Relaxed point defects in Mg4CdTe5 (P3m1)

Each is one defect in a periodic cell, named by the atoms that it adds and removes. Nearby atoms may have rearranged, and its site needn't be the most stable one. Unless it was free, the lattice is the bulk crystal's, which may come from another functional.

Cl in place of one Te atom (Cd8ClMg32Te39, charge -1), relaxed in r2SCAN+rVV10:
80
Lattice="9.1393 0 0 4.5697 7.9149 0 0 0 37.2344" pbc="T T T"
Te 4.656 2.668 0.923
Te 9.254 2.654 0.913
Te 6.965 6.605 0.896
Te 11.532 6.631 0.916
Mg 4.601 2.63 3.698
Mg 9.178 2.622 3.691
Mg 6.893 6.579 3.676
Mg 11.461 6.589 3.692
Te 2.311 3.949 4.619
Te 6.887 3.94 4.616
Te 4.607 7.896 4.616
Te 9.166 7.901 4.616
Mg 0.03 0.015 7.407
Mg 4.596 0.018 7.407
Mg 2.313 3.975 7.409
Mg 6.882 3.973 7.411
Te 4.596 2.657 8.323
Te 9.17 2.655 8.321
Te 6.885 6.614 8.321
Te 11.453 6.616 8.318
Mg 4.526 2.611 11.127
Mg 9.103 2.609 11.121
Mg 6.813 6.571 11.122
Mg 11.383 6.567 11.118
Te 6.81 3.927 12.002
Te 11.378 3.93 12.021
Te 9.095 7.882 12.013
Te 13.659 7.882 12.016
Mg 6.796 3.928 14.815
Mg 11.354 3.938 14.844
Mg 9.085 7.875 14.83
Mg 13.626 7.883 14.836
Te 4.513 2.61 15.665
Te 9.071 2.61 15.694
Te 6.787 6.57 15.673
Te 11.355 6.568 15.739
Cd 4.462 2.584 18.517
Cd 6.714 6.541 18.528
Cd 8.983 2.552 18.564
Cd 11.253 6.513 18.63
Te 6.732 3.928 19.532
Te 11.307 3.855 19.488
Te 13.58 7.844 19.522
Te 8.979 7.891 19.53
Mg 11.318 3.859 22.322
Mg 8.891 0.022 22.364
Mg 6.726 3.96 22.378
Mg 8.923 7.891 22.377
Te 11.202 6.505 23
Te 9.01 2.652 23.198
Te 4.466 2.609 23.251
Te 6.617 6.611 23.299
Cd 8.127 1.494 25.769
Cd 11.641 6.931 25.9
Cd 6.988 6.432 26.119
Cd 4.268 2.78 26.174
Te 11.222 4.314 26.885
Te 4.546 0.06 26.972
Te 6.823 3.809 27.017
Cl 0.866 0.174 27.647
Mg 2.436 4.154 29.593
Mg 4.67 0.058 29.726
Mg 6.984 3.912 29.764
Mg 0.334 0.067 29.91
Te 4.631 2.709 30.683
Te 9.357 2.743 30.711
Te 11.622 6.775 30.658
Te 7.103 6.515 30.816
Mg 4.633 2.651 33.443
Mg 11.543 6.641 33.421
Mg 9.266 2.655 33.455
Mg 6.993 6.544 33.556
Te 0.128 0.004 34.42
Te 4.685 0.016 34.437
Te 2.379 4.01 34.427
Te 6.947 3.892 34.452
Mg 0.11 0.018 37.187
Mg 4.677 0.032 37.203
Mg 2.382 3.998 37.194
Mg 6.955 3.951 37.213

Cl in place of one Te atom (Cd18ClMg72Te89, charge +1), relaxed in r2SCAN+rVV10:
180
Lattice="13.709 0 0 6.8545 11.8723 0 0 0 37.2344" pbc="T T T"
Mg 4.583 0.036 0.032
Mg 9.148 0.035 0.032
Mg 6.865 3.992 0.024
Mg 11.442 3.991 0.001
Mg 15.996 3.989 -0.001
Mg 9.146 7.952 0.035
Mg 13.72 7.953 0.033
Mg 18.291 7.95 0.035
Te 4.572 2.679 0.902
Te 9.158 2.678 0.902
Te 13.719 2.681 0.904
Te 6.865 6.628 0.921
Te 11.433 6.624 0.903
Te 16.004 6.621 0.904
Te 9.136 10.6 0.897
Te 13.72 10.589 0.922
Te 18.304 10.598 0.898
Mg 4.557 2.649 3.714
Mg 9.133 2.649 3.714
Mg 13.7 2.65 3.716
Mg 6.845 6.603 3.725
Mg 11.416 6.601 3.715
Mg 15.985 6.602 3.715
Mg 9.126 10.564 3.71
Mg 13.7 10.562 3.726
Mg 18.273 10.565 3.711
Te 4.556 0.009 4.607
Te 9.133 0.01 4.612
Te 13.7 0.012 4.607
Te 6.845 3.961 4.61
Te 11.416 3.965 4.615
Te 15.984 3.966 4.615
Te 9.133 7.926 4.607
Te 13.7 7.92 4.613
Te 18.267 7.926 4.609
Mg 4.577 0.02 7.411
Mg 9.152 0.02 7.415
Mg 13.72 0.023 7.41
Mg 2.296 3.979 7.416
Mg 6.866 3.978 7.414
Mg 11.436 3.979 7.418
Mg 4.581 7.936 7.413
Mg 9.152 7.937 7.412
Mg 13.72 7.936 7.415
Te 4.581 2.658 8.318
Te 9.151 2.659 8.319
Te 13.721 2.659 8.32
Te 6.867 6.618 8.318
Te 11.435 6.617 8.32
Te 16.006 6.617 8.319
Te 9.147 10.574 8.318
Te 13.718 10.575 8.316
Te 18.293 10.574 8.318
Mg 4.56 2.635 11.114
Mg 9.129 2.635 11.115
Mg 13.7 2.635 11.116
Mg 6.844 6.595 11.115
Mg 11.413 6.593 11.116
Mg 15.982 6.593 11.115
Mg 9.13 10.552 11.114
Mg 13.698 10.55 11.113
Mg 18.27 10.551 11.115
Te 6.844 3.956 12.027
Te 11.414 3.954 12.027
Te 15.985 3.954 12.028
Te 9.129 7.914 12.028
Te 13.698 7.913 12.028
Te 18.266 7.912 12.027
Te 11.414 11.87 12.029
Te 15.983 11.868 12.027
Te 20.554 11.87 12.029
Mg 0.013 0.02 14.821
Mg 4.583 0.018 14.82
Mg 9.151 0.018 14.819
Mg 2.299 3.977 14.82
Mg 6.866 3.973 14.819
Mg 11.435 3.977 14.819
Mg 4.583 7.931 14.82
Mg 9.149 7.932 14.82
Mg 13.72 7.933 14.82
Te 4.581 2.655 15.722
Te 9.152 2.655 15.72
Te 13.722 2.661 15.718
Te 6.866 6.609 15.723
Te 11.435 6.616 15.721
Te 16.005 6.615 15.72
Te 9.153 10.571 15.719
Te 13.722 10.571 15.722
Te 18.291 10.571 15.717
Cd 4.553 2.631 18.543
Cd 9.118 2.629 18.542
Cd 13.689 2.631 18.539
Cd 6.835 6.586 18.545
Cd 11.407 6.59 18.542
Cd 15.974 6.588 18.541
Cd 9.121 10.545 18.541
Cd 13.689 10.544 18.544
Cd 18.257 10.546 18.539
Te 6.842 3.954 19.562
Te 11.41 3.955 19.551
Te 15.98 3.954 19.553
Te 9.127 7.912 19.554
Te 13.697 7.911 19.56
Te 18.263 7.912 19.554
Te 11.409 11.87 19.555
Te 15.979 11.87 19.554
Te 20.549 11.87 19.552
Mg 0.016 0.025 22.328
Mg 4.586 0.037 22.335
Mg 9.153 0.038 22.334
Mg 2.304 3.992 22.329
Mg 6.87 3.987 22.344
Mg 11.433 3.993 22.328
Mg 9.156 7.937 22.333
Mg 13.721 7.939 22.341
Mg 18.29 7.937 22.333
Te 13.723 2.67 23.222
Te 6.869 6.628 23.239
Te 9.156 10.579 23.225
Te 13.724 10.584 23.227
Te 18.292 10.581 23.223
Te 4.578 2.675 23.253
Te 9.161 2.675 23.255
Te 11.436 6.62 23.258
Te 16.007 6.62 23.255
Cd 13.686 2.697 26.019
Cd 9.145 10.546 26.033
Cd 18.236 10.542 26.031
Cd 13.692 10.565 26.036
Cd 4.545 2.651 26.068
Cd 9.125 2.652 26.07
Cd 6.837 6.602 26.052
Cd 11.407 6.596 26.073
Cd 15.969 6.597 26.07
Te 13.696 0.032 27.013
Te 4.56 0.013 27.058
Te 9.128 0.013 27.056
Te 6.84 3.972 27.077
Te 11.432 3.958 27.136
Te 15.958 3.957 27.13
Te 9.125 7.927 27.077
Te 13.694 7.938 27.062
Te 18.265 7.922 27.073
Mg 6.87 11.446 29.686
Mg 4.608 0.057 29.825
Mg 9.13 0.059 29.823
Mg 18.267 7.92 29.85
Mg 13.72 7.991 29.835
Mg 6.867 4.007 29.854
Mg 11.499 4.006 29.91
Mg 15.945 4.008 29.901
Mg 9.176 7.917 29.853
Te 4.53 2.687 30.757
Te 9.202 2.686 30.759
Te 6.865 6.647 30.756
Te 11.476 6.629 30.78
Te 15.966 6.628 30.774
Te 9.201 10.58 30.787
Te 13.725 10.615 30.769
Te 18.243 10.584 30.783
Cl 13.709 2.958 30.852
Mg 13.698 2.735 33.48
Mg 6.846 6.621 33.55
Mg 4.574 2.655 33.557
Mg 9.118 2.655 33.557
Mg 11.412 6.655 33.575
Mg 15.987 6.653 33.572
Mg 9.133 10.586 33.597
Mg 13.701 10.582 33.565
Mg 18.267 10.584 33.595
Te 13.699 0.103 34.368
Te 6.847 3.986 34.449
Te 11.42 3.989 34.4
Te 15.978 3.986 34.397
Te 4.565 0.027 34.461
Te 9.128 0.027 34.461
Te 9.117 7.949 34.463
Te 18.283 7.947 34.462
Te 13.701 7.951 34.467
Mg 13.719 0.061 37.216

Cl in place of one Te atom (Cd18ClMg72Te89, atomic moments summing to 0.3 μB), relaxed in r2SCAN+rVV10:
180
Lattice="13.709 0 0 6.8545 11.8723 0 0 0 37.2344" pbc="T T T"
Mg 4.578 0.005 0.003
Mg 9.148 0.007 0.004
Mg 6.861 3.965 -0.001
Mg 4.58 7.922 0.001
Mg 9.148 7.922 -0.001
Mg 13.717 7.924 0.002
Te 4.57 2.649 0.891
Te 13.717 2.649 0.894
Te 9.153 2.65 0.892
Te 6.864 6.602 0.906
Te 11.433 6.595 0.892
Te 16.003 6.597 0.893
Te 9.141 10.562 0.896
Te 13.718 10.561 0.907
Te 18.295 10.564 0.893
Mg 4.559 2.632 3.691
Mg 9.133 2.631 3.693
Mg 13.7 2.631 3.694
Mg 6.844 6.589 3.702
Mg 11.415 6.586 3.693
Mg 15.983 6.586 3.693
Mg 9.129 10.545 3.695
Mg 13.7 10.546 3.702
Mg 18.271 10.547 3.692
Te 6.847 3.949 4.597
Te 11.417 3.949 4.6
Te 15.983 3.949 4.599
Te 9.132 7.908 4.6
Te 13.699 7.906 4.6
Te 18.265 7.91 4.599
Te 11.413 11.867 4.599
Te 15.988 11.865 4.599
Te 20.555 11.866 4.597
Mg 0.01 0.009 7.396
Mg 4.577 0.01 7.399
Mg 9.15 0.008 7.4
Mg 2.293 3.966 7.399
Mg 6.864 3.966 7.398
Mg 11.434 3.965 7.4
Mg 4.579 7.925 7.4
Mg 9.149 7.924 7.4
Mg 13.718 7.923 7.399
Te 4.578 2.648 8.309
Te 9.148 2.647 8.308
Te 13.718 2.644 8.308
Te 6.864 6.604 8.309
Te 11.433 6.603 8.309
Te 16.002 6.603 8.308
Te 9.146 10.562 8.309
Te 13.716 10.562 8.307
Te 18.291 10.564 8.31
Mg 4.56 2.629 11.108
Mg 9.131 2.628 11.107
Mg 13.7 2.628 11.107
Mg 6.844 6.587 11.109
Mg 11.414 6.586 11.108
Mg 15.982 6.586 11.107
Mg 9.129 10.545 11.108
Mg 13.698 10.545 11.106
Mg 18.27 10.545 11.108
Te 6.846 3.947 12.019
Te 11.416 3.947 12.02
Te 15.983 3.948 12.019
Te 9.13 7.906 12.019
Te 13.699 7.907 12.019
Te 18.266 7.906 12.019
Te 11.414 11.864 12.021
Te 15.984 11.861 12.019
Te 20.555 11.863 12.022
Mg 0.013 0.012 14.819
Mg 4.582 0.01 14.819
Mg 9.15 0.011 14.817
Mg 2.297 3.97 14.817
Mg 6.864 3.966 14.818
Mg 11.434 3.968 14.818
Mg 4.583 7.924 14.817
Mg 9.15 7.924 14.818
Mg 13.72 7.924 14.817
Te 4.578 2.647 15.715
Te 9.15 2.649 15.714
Te 13.721 2.651 15.711
Te 6.866 6.603 15.712
Te 11.435 6.605 15.713
Te 16.006 6.607 15.714
Te 9.15 10.563 15.711
Te 13.722 10.562 15.712
Te 18.291 10.564 15.707
Cd 4.553 2.619 18.548
Cd 9.122 2.621 18.548
Cd 13.693 2.62 18.543
Cd 6.838 6.578 18.547
Cd 11.409 6.579 18.547
Cd 15.975 6.578 18.547
Cd 9.123 10.535 18.545
Cd 13.692 10.537 18.546
Cd 18.264 10.536 18.541
Te 6.841 3.943 19.547
Te 11.413 3.943 19.545
Te 15.98 3.942 19.547
Te 9.127 7.901 19.545
Te 13.696 7.903 19.548
Te 18.264 7.902 19.543
Te 11.411 11.858 19.548
Te 15.983 11.858 19.546
Te 20.552 11.859 19.545
Mg 0.016 0.009 22.336
Mg 4.581 0.013 22.341
Mg 9.155 0.015 22.34
Mg 2.305 3.974 22.338
Mg 6.87 3.971 22.341
Mg 11.433 3.973 22.337
Mg 4.583 7.93 22.338
Mg 9.154 7.93 22.34
Mg 13.721 7.926 22.341
Te 4.583 2.651 23.231
Te 9.156 2.653 23.235
Te 13.723 2.651 23.214
Te 6.869 6.611 23.224
Te 11.436 6.605 23.234
Te 16.007 6.608 23.23
Te 9.15 10.568 23.235
Te 13.722 10.566 23.222
Te 18.297 10.569 23.23
Cd 13.699 2.622 26.028
Cd 13.695 10.533 26.05
Cd 4.541 2.625 26.062
Cd 9.139 2.628 26.066
Cd 6.836 6.577 26.055
Cd 11.409 6.564 26.066
Cd 15.98 6.562 26.062
Cd 9.115 10.544 26.068
Cd 18.278 10.547 26.062
Te 13.698 7.899 27.05
Te 15.985 11.858 27.048
Te 13.701 0.016 27.108
Te 6.843 3.94 27.056
Te 11.442 3.928 27.106
Te 15.963 3.929 27.104
Te 9.127 7.901 27.061
Te 18.265 7.906 27.058
Te 11.417 11.856 27.052
Mg 4.584 0.009 29.829
Mg 9.146 0.004 29.825
Mg 6.869 3.963 29.838
Mg 4.579 7.926 29.838
Mg 9.152 7.923 29.838
Mg 13.722 7.924 29.827
Mg 13.713 0.083 29.881
Mg 11.498 3.919 29.881
Mg 15.939 3.924 29.881
Te 4.551 2.645 30.744
Te 9.182 2.641 30.747
Te 6.867 6.606 30.743
Te 11.452 6.575 30.745
Te 15.988 6.577 30.745
Te 9.135 10.589 30.744
Te 13.718 10.558 30.749
Te 18.302 10.588 30.748
Cl 13.674 2.605 30.857
Mg 4.567 2.619 33.525
Mg 9.12 2.62 33.529
Mg 13.694 2.622 33.466
Mg 6.843 6.586 33.522
Mg 11.417 6.597 33.527
Mg 15.98 6.594 33.527
Mg 9.14 10.54 33.528
Mg 13.697 10.541 33.531
Mg 18.255 10.539 33.531
Te 13.699 0.007 34.404
Te 6.842 3.949 34.441
Te 11.432 3.938 34.398
Te 15.963 3.933 34.396
Te 9.129 7.905 34.439
Te 13.699 7.906 34.447
Te 18.268 7.903 34.442
Te 11.416 11.861 34.447
Te 15.979 11.861 34.449
Mg 0.01 0.019 37.214
Mg 11.44 3.961 37.209
Mg 15.994 3.962 37.207

Cl in place of one Te atom (Cd8ClMg32Te39, charge +1), relaxed in HSE06:
80
Lattice="9.1393 0 0 4.5697 7.9149 0 0 0 37.2344" pbc="T T T"
Mg 6.88 3.98 0.001
Mg 11.427 3.971 0.011
Mg 4.586 0.024 0.063
Te 4.591 2.68 0.865
Te 9.153 2.676 0.894
Te 6.851 6.623 0.856
Te 11.465 6.618 0.852
Mg 4.564 2.638 3.696
Mg 9.13 2.636 3.722
Mg 6.838 6.59 3.691
Mg 11.427 6.588 3.687
Te 6.84 3.954 4.584
Te 11.417 3.952 4.58
Te 9.131 7.903 4.556
Te 13.697 7.908 4.586
Mg 0.017 0.018 7.401
Mg 4.588 0.015 7.378
Mg 2.305 3.976 7.396
Mg 6.87 3.977 7.399
Te 4.591 2.652 8.284
Te 9.16 2.66 8.288
Te 6.877 6.618 8.286
Te 11.442 6.617 8.286
Mg 4.556 2.622 11.087
Mg 9.126 2.624 11.09
Mg 6.842 6.582 11.088
Mg 11.41 6.581 11.088
Te 6.837 3.941 11.997
Te 11.409 3.941 11.997
Te 9.123 7.898 11.998
Te 13.693 7.898 11.997
Mg 0.014 0.013 14.786
Mg 4.584 0.013 14.784
Mg 2.3 3.973 14.786
Mg 6.87 3.973 14.786
Te 4.587 2.652 15.689
Te 9.157 2.653 15.691
Te 6.872 6.612 15.695
Te 11.44 6.612 15.696
Cd 4.526 2.598 18.505
Cd 9.097 2.601 18.51
Cd 6.813 6.564 18.514
Cd 11.376 6.562 18.514
Te 6.826 3.935 19.535
Te 11.399 3.935 19.539
Te 13.681 7.894 19.544
Te 9.113 7.899 19.555
Mg 0.022 0.009 22.309
Mg 4.593 0.035 22.326
Mg 2.31 3.977 22.3
Mg 6.869 3.978 22.296
Te 9.161 2.66 23.217
Te 6.881 6.611 23.234
Te 11.446 6.611 23.237
Te 4.592 2.679 23.266
Cd 9.114 2.683 25.998
Cd 6.822 6.55 26.03
Cd 11.383 6.561 26.032
Cd 4.541 2.628 26.068
Te 9.124 0.029 27.031
Te 9.118 7.906 27.044
Te 6.864 3.942 27.148
Te 11.394 3.95 27.139
Mg 4.598 7.447 29.679
Mg 4.592 0.087 29.78
Mg 6.923 4.003 29.91
Mg 11.39 4.006 29.898
Te 4.585 2.697 30.765
Cl 9.139 2.968 30.839
Te 6.942 6.635 30.804
Te 11.387 6.636 30.801
Mg 9.13 2.738 33.478
Mg 4.562 2.621 33.574
Mg 6.836 6.639 33.617
Mg 11.414 6.629 33.62
Te 9.12 0.108 34.352
Te 6.845 3.974 34.384
Te 11.411 3.963 34.397
Te 4.555 0.006 34.473
Mg 9.154 0.062 37.214

Cl in place of one Te atom (Cd8ClMg32Te39, charge -1), relaxed in HSE06:
80
Lattice="9.1393 0 0 4.5697 7.9149 0 0 0 37.2344" pbc="T T T"
Mg 2.457 4.102 0.088
Te 6.92 6.672 0.846
Te 4.733 2.705 0.923
Te 9.264 2.751 0.879
Te 11.542 6.772 0.924
Mg 9.159 2.661 3.636
Mg 6.862 6.61 3.62
Mg 4.61 2.649 3.677
Mg 11.448 6.644 3.678
Te 0.031 0.028 4.609
Te 4.567 0.006 4.61
Te 2.307 3.981 4.585
Te 6.883 3.984 4.609
Mg 0.034 0.036 7.377
Mg 4.591 0.029 7.379
Mg 2.314 3.991 7.359
Mg 6.887 3.994 7.377
Te 4.599 2.673 8.302
Te 9.173 2.676 8.31
Te 6.882 6.628 8.322
Te 11.455 6.63 8.303
Mg 4.554 2.629 11.08
Mg 9.126 2.629 11.085
Mg 6.839 6.585 11.093
Mg 11.409 6.584 11.08
Te 6.837 3.942 12.009
Te 11.407 3.945 12.01
Te 9.124 7.903 12.008
Te 13.689 7.903 12.008
Mg 0.012 0.008 14.795
Mg 4.578 0.007 14.795
Mg 2.292 3.965 14.797
Mg 6.867 3.97 14.796
Te 4.584 2.649 15.684
Te 9.148 2.646 15.698
Te 6.866 6.607 15.709
Te 11.437 6.606 15.69
Cd 4.535 2.6 18.529
Cd 9.082 2.584 18.547
Cd 11.386 6.556 18.533
Cd 6.809 6.551 18.561
Te 11.389 3.92 19.505
Te 9.116 7.888 19.521
Te 6.819 3.923 19.553
Te 13.673 7.879 19.553
Mg 11.398 3.925 22.313
Mg 9.159 7.912 22.338
Mg 6.831 3.923 22.381
Mg 13.681 7.883 22.382
Te 6.872 6.588 23.145
Te 4.526 2.624 23.238
Te 9.129 2.613 23.21
Te 11.401 6.538 23.236
Cd 6.875 6.548 26.011
Cd 4.317 2.596 26.129
Cd 9.074 2.553 26.112
Cd 11.3 6.326 26.128
Te 6.721 3.909 26.883
Te 4.507 7.752 26.864
Te 9.121 7.867 27.085
Te 11.258 3.819 27.353
Mg 6.701 3.873 29.693
Mg 13.595 7.765 29.664
Cl 8.459 2.198 29.81
Mg 9.137 7.904 29.926
Te 6.798 6.538 30.635
Mg 10.931 3.693 30.721
Te 4.485 2.642 30.759
Te 11.404 6.532 30.76
Mg 9.557 2.932 33.136
Mg 6.885 6.629 33.473
Mg 11.58 6.726 33.546
Mg 4.72 2.721 33.551
Te 9.271 0.257 34.292
Te 7.091 3.971 34.312
Te 4.64 0.045 34.41
Te 2.586 4.159 34.609
Mg 0.107 0.135 37.072
Mg 6.978 4.036 37.087
Mg 4.646 0.078 37.177

Li in place of one Mg atom (Cd8LiMg31Te40, charge +1), loosely relaxed in r2SCAN+rVV10:
80
Lattice="9.1393 0 0 4.5697 7.9149 0 0 0 37.2344" pbc="T T T"
Mg 9.178 7.78 0.035
Mg 2.392 3.841 0.058
Mg 6.802 3.835 0.058
Te 9.175 2.414 0.721
Te 4.6 2.472 1.003
Te 6.928 6.444 0.955
Te 11.436 6.454 0.97
Mg 9.133 2.503 3.659
Mg 4.561 2.509 3.801
Mg 6.855 6.48 3.759
Mg 11.417 6.479 3.773
Te 2.245 3.825 4.599
Te 6.873 3.826 4.588
Te 4.565 7.813 4.6
Te 9.13 7.786 4.652
Mg 2.284 3.927 7.414
Mg 6.885 3.932 7.404
Mg 4.589 7.902 7.416
Mg 9.156 7.886 7.449
Te 4.59 2.632 8.284
Te 9.154 2.62 8.322
Te 6.866 6.572 8.305
Te 11.455 6.57 8.298
Mg 4.549 2.656 11.083
Mg 9.114 2.65 11.115
Mg 6.829 6.603 11.102
Mg 11.407 6.603 11.097
Te 4.546 0.016 11.982
Te 9.114 0.012 12.007
Te 6.825 3.969 12.012
Te 11.402 3.967 12.003
Mg 4.571 0.14 14.767
Mg 9.138 0.151 14.789
Mg 6.851 4.086 14.797
Mg 11.435 4.086 14.788
Te 4.575 2.768 15.707
Te 9.147 2.793 15.702
Te 6.859 6.744 15.66
Te 11.427 6.739 15.664
Cd 4.519 2.774 18.522
Cd 9.096 2.822 18.517
Cd 6.813 6.765 18.461
Cd 11.39 6.764 18.465
Te 4.545 0.142 19.537
Te 9.119 0.183 19.505
Te 6.809 4.159 19.502
Te 11.409 4.158 19.513
Mg 4.547 0.207 22.302
Mg 9.136 0.317 22.26
Mg 6.796 4.323 22.261
Mg 11.473 4.3 22.274
Te 9.132 3.008 23.019
Te 4.579 2.872 23.101
Te 6.795 6.929 23.324
Te 11.459 6.928 23.293
Cd 9.142 3.2 25.761
Cd 4.578 2.86 25.868
Cd 11.204 6.889 26.102
Cd 6.766 6.915 26.169
Te 11.497 4.243 26.94
Te 9.04 0.619 27.044
Te 6.807 4.219 26.964
Te 4.472 0.333 27.159
Te 9.237 1.721 29.656
Mg 6.946 3.56 29.678
Mg 2.295 3.652 29.651
Mg 9.18 7.718 29.937
Li 4.655 6.939 30.22
Te 7.106 6.101 30.734
Te 4.587 2.474 30.778
Te 11.332 6.194 30.75
Mg 6.979 6.34 33.481
Mg 11.37 6.367 33.503
Mg 4.565 2.424 33.566
Te 4.61 7.574 34.383
Te 6.821 3.749 34.493
Te 2.308 3.758 34.496
Te 9.159 7.729 34.484
Mg 9.141 2.359 34.902
Mg 4.612 7.569 37.206

Li in place of one Mg atom (Cd18LiMg71Te90, charge -1), relaxed in r2SCAN+rVV10:
180
Lattice="13.709 0 0 6.8545 11.8723 0 0 0 37.2344" pbc="T T T"
Te 4.577 2.645 0.888
Te 9.147 2.645 0.887
Te 13.717 2.65 0.89
Te 6.863 6.601 0.887
Te 11.432 6.604 0.887
Te 16.004 6.605 0.887
Te 9.149 10.56 0.891
Te 13.721 10.56 0.888
Te 18.292 10.562 0.89
Mg 4.56 2.63 3.689
Mg 9.131 2.629 3.689
Mg 13.701 2.627 3.693
Mg 6.845 6.587 3.689
Mg 11.413 6.585 3.689
Mg 15.984 6.587 3.689
Mg 9.127 10.546 3.694
Mg 13.7 10.545 3.69
Mg 18.273 10.547 3.693
Te 6.846 3.948 4.588
Te 11.415 3.948 4.588
Te 15.986 3.95 4.588
Te 9.13 7.905 4.588
Te 13.698 7.905 4.587
Te 18.269 7.906 4.587
Te 11.415 11.865 4.587
Te 15.984 11.863 4.587
Te 20.555 11.864 4.597
Mg 0.012 0.01 7.413
Mg 4.58 0.008 7.395
Mg 9.153 0.007 7.396
Mg 2.296 3.966 7.396
Mg 6.868 3.967 7.396
Mg 11.438 3.966 7.397
Mg 4.581 7.926 7.395
Mg 9.151 7.926 7.396
Mg 13.72 7.923 7.396
Te 4.583 2.648 8.292
Te 9.152 2.647 8.292
Te 13.721 2.654 8.284
Te 6.866 6.605 8.292
Te 11.435 6.605 8.29
Te 16.006 6.605 8.289
Te 9.156 10.56 8.283
Te 13.72 10.562 8.287
Te 18.286 10.559 8.284
Mg 4.556 2.624 11.106
Mg 9.14 2.625 11.106
Mg 13.701 2.578 11.106
Mg 6.846 6.595 11.107
Mg 11.41 6.581 11.104
Mg 15.988 6.578 11.101
Mg 13.699 10.546 11.1
Mg 9.09 10.566 11.105
Mg 18.308 10.564 11.105
Te 6.848 3.948 11.987
Te 11.424 3.946 11.994
Te 15.98 3.943 11.994
Te 9.135 7.909 11.993
Te 13.7 7.903 11.993
Te 18.264 7.907 11.991
Te 11.414 11.856 11.991
Te 15.986 11.856 11.99
Te 20.552 11.858 12.011
Mg 11.49 3.939 14.811
Mg 15.97 3.935 14.81
Mg 6.879 3.973 14.796
Mg 13.719 7.92 14.803
Mg 9.16 7.975 14.81
Mg 18.279 7.957 14.808
Mg 11.396 11.862 14.808
Mg 16.03 11.853 14.807
Li 20.544 11.852 14.775
Te 13.73 2.583 15.638
Te 9.109 10.592 15.64
Te 18.309 10.572 15.647
Te 9.16 2.644 15.673
Te 4.593 2.651 15.674
Te 6.869 6.613 15.673
Te 11.43 6.595 15.67
Te 16.005 6.589 15.673
Te 13.711 10.566 15.673
Cd 13.692 2.607 18.422
Cd 9.112 10.538 18.425
Cd 18.26 10.533 18.433
Cd 4.547 2.615 18.496
Cd 9.126 2.614 18.495
Cd 6.836 6.584 18.494
Cd 11.399 6.568 18.489
Cd 15.98 6.569 18.492
Cd 13.687 10.538 18.493
Te 6.843 3.944 19.502
Te 11.422 3.935 19.503
Te 15.973 3.937 19.506
Te 9.13 7.909 19.503
Te 13.694 7.897 19.501
Te 18.263 7.906 19.507
Te 11.403 11.852 19.506
Te 15.984 11.851 19.507
Te 20.547 11.856 19.502
Mg 0.016 0.014 22.267
Mg 4.584 0.014 22.279
Mg 9.156 0.013 22.28
Mg 2.299 3.97 22.279
Mg 6.872 3.973 22.279
Mg 11.443 3.969 22.276
Mg 4.585 7.929 22.28
Mg 9.155 7.931 22.275
Mg 13.724 7.929 22.279
Te 4.587 2.654 23.189
Te 9.156 2.652 23.189
Te 13.725 2.65 23.192
Te 6.871 6.611 23.191
Te 11.439 6.609 23.188
Te 16.009 6.609 23.191
Te 9.154 10.568 23.192
Te 13.725 10.566 23.191
Te 18.296 10.567 23.191
Cd 4.549 2.619 26.007
Cd 9.12 2.62 26.007
Cd 13.688 2.62 26.007
Cd 6.835 6.576 26.008
Cd 11.405 6.579 26.005
Cd 15.976 6.579 26.008
Cd 9.122 10.534 26.006
Cd 13.692 10.533 26.008
Cd 18.26 10.535 26.005
Te 6.839 3.943 27.026
Te 11.409 3.947 27.025
Te 15.98 3.946 27.023
Te 9.126 7.901 27.026
Te 13.696 7.9 27.027
Te 18.266 7.903 27.026
Te 11.414 11.857 27.024
Te 15.982 11.859 27.025
Te 20.551 11.858 27.022
Mg 0.015 0.013 29.803
Mg 4.584 0.011 29.807
Mg 9.155 0.012 29.808
Mg 2.299 3.969 29.806
Mg 6.869 3.969 29.809
Mg 11.439 3.971 29.807
Mg 4.584 7.928 29.808
Mg 9.153 7.928 29.808
Mg 13.723 7.926 29.809
Te 4.584 2.649 30.721
Te 13.723 2.65 30.72
Te 9.155 2.65 30.721
Te 6.868 6.608 30.721
Te 11.437 6.609 30.722
Te 16.009 6.608 30.721
Te 9.152 10.566 30.721
Te 13.724 10.565 30.72
Te 18.295 10.566 30.718
Mg 4.559 2.628 33.508
Mg 9.129 2.628 33.509
Mg 13.699 2.628 33.508
Mg 6.844 6.585 33.508
Mg 11.413 6.585 33.509
Mg 15.983 6.586 33.508
Mg 9.128 10.544 33.509
Mg 13.699 10.543 33.508
Mg 18.27 10.544 33.507
Te 6.843 3.947 34.422
Te 11.414 3.947 34.422
Te 15.984 3.947 34.421
Te 9.128 7.905 34.422
Te 13.698 7.904 34.422
Te 18.268 7.906 34.421
Te 11.414 11.862 34.422
Te 15.984 11.862 34.421
Te 20.554 11.863 34.424
Mg 0.012 0.01 37.219
Mg 4.579 0.006 37.217
Mg 9.151 0.007 37.216
Mg 2.293 3.966 37.216
Mg 6.862 3.963 37.216
Mg 11.432 3.965 37.216
Mg 4.58 7.924 37.216
Mg 9.146 7.923 37.217
Mg 13.717 7.922 37.216
